Relaxed structures: Pm-3m MgAu(110) on Fm-3m Co2MnSi(110)

3 cells of MgAu(110) on 2 of Co2MnSi(110), with [1-11] along [001]; the film is strained by −1.1% and −1.1% in the plane and +1.0% along its normal. The learned potential PET-MAD placed the film on the substrate, for up to three pairs of terminations. DFT then relaxed up to 6 Å on each side of the interface, with the rest of the substrate held and the rest of the film rigid, and the same atoms of each slab alone.

The interface (15 Au, 24 Co, 15 Mg, 12 Mn and 12 Si atoms), relaxed in r2SCAN+rVV10:
78
Lattice="0 5.573 0 -7.8814 0 0 0 0 34.56" pbc="T T F"
Si -5.911 0 6.558
Si -1.97 0 6.558
Co -3.941 1.393 6.558
Co 0 1.393 6.558
Mn -5.911 2.787 6.558
Mn -1.97 2.787 6.558
Co -3.941 4.18 6.558
Co 0 4.18 6.558
Mn -3.941 0 8.528
Mn 0 0 8.528
Co -5.911 1.393 8.528
Co -1.97 1.393 8.528
Si -3.941 2.787 8.528
Si 0 2.787 8.528
Co -5.911 4.18 8.528
Co -1.97 4.18 8.528
Si -5.911 0 10.499
Si -1.97 0 10.499
Co -3.941 1.393 10.499
Co 0 1.393 10.499
Mn -5.911 2.787 10.499
Mn -1.97 2.787 10.499
Co -3.941 4.18 10.499
Co 0 4.18 10.499
Mn 0 0.003 12.46
Co -5.91 1.391 12.472
Co -1.97 1.387 12.471
Si -3.94 2.783 12.464
Si -0.001 2.79 12.464
Co -5.912 4.182 12.472
Co -1.971 4.186 12.471
Mn -3.941 5.57 12.46
Co -7.877 1.389 14.428
Co -3.941 1.365 14.428
Mn -5.91 2.786 14.434
Mn -1.969 2.787 14.425
Co -7.879 4.207 14.428
Co -3.943 4.183 14.428
Si -5.91 0 14.461
Si -1.969 0 14.487
Si -3.926 2.76 16.31
Si -0.011 2.812 16.31
Mn -7.869 0.03 16.444
Co -1.982 1.446 16.401
Co -5.898 1.459 16.417
Co -5.92 4.114 16.415
Co -1.956 4.124 16.403
Mn -3.949 5.542 16.444
Au -5.915 0.001 18.661
Au -0.58 1.73 18.696
Mg -5.914 2.789 18.72
Au -3.367 3.853 18.697
Mg -3.23 1.065 18.78
Mg -0.718 4.519 18.782
Au -1.973 0.005 21.037
Mg -7.21 0.902 21.047
Au -4.596 1.899 21.008
Mg -1.972 2.791 21.022
Au -7.229 3.686 21.006
Mg -4.617 4.683 21.047
Au -5.916 0 23.379
Mg -3.289 0.929 23.379
Au -0.662 1.858 23.379
Mg -5.916 2.787 23.379
Au -3.289 3.716 23.379
Mg -0.662 4.644 23.379
Au -1.979 0 25.694
Mg -7.232 0.927 25.688
Au -4.606 1.857 25.694
Mg -1.978 2.785 25.688
Au -7.233 3.715 25.694
Mg -4.605 4.643 25.688
Au -0.666 1.851 27.904
Au -3.293 3.709 27.904
Au -5.92 5.566 27.904
Mg -3.293 0.924 28.082
Mg -5.921 2.782 28.082
Mg -0.666 4.639 28.082

The strained slab of Pm-3m MgAu(110) alone (15 Au and 15 Mg atoms), relaxed in r2SCAN+rVV10:
30
Lattice="0 5.573 0 -7.8814 0 0 0 0 23.04" pbc="T T F"
Mg -3.294 0.912 6.777
Mg -5.921 2.77 6.774
Mg -0.667 4.626 6.777
Au -0.665 1.839 6.99
Au -3.295 3.699 6.99
Au -5.921 5.556 6.992
Mg -7.233 0.916 9.219
Au -4.605 1.841 9.184
Mg -1.978 2.772 9.217
Au -7.234 3.703 9.182
Mg -4.606 4.628 9.219
Au -1.979 5.559 9.182
Mg -3.289 0.918 11.529
Au -0.662 1.847 11.529
Mg -5.916 2.776 11.529
Au -3.289 3.704 11.529
Mg -0.662 4.633 11.529
Au -5.916 5.562 11.529
Mg -7.232 0.916 13.839
Au -4.606 1.846 13.845
Mg -1.978 2.774 13.839
Au -7.233 3.704 13.845
Mg -4.605 4.631 13.839
Au -1.979 5.561 13.845
Au -0.666 1.84 16.054
Au -3.293 3.697 16.054
Au -5.92 5.555 16.054
Mg -3.293 0.913 16.232
Mg -5.921 2.771 16.232
Mg -0.666 4.628 16.232
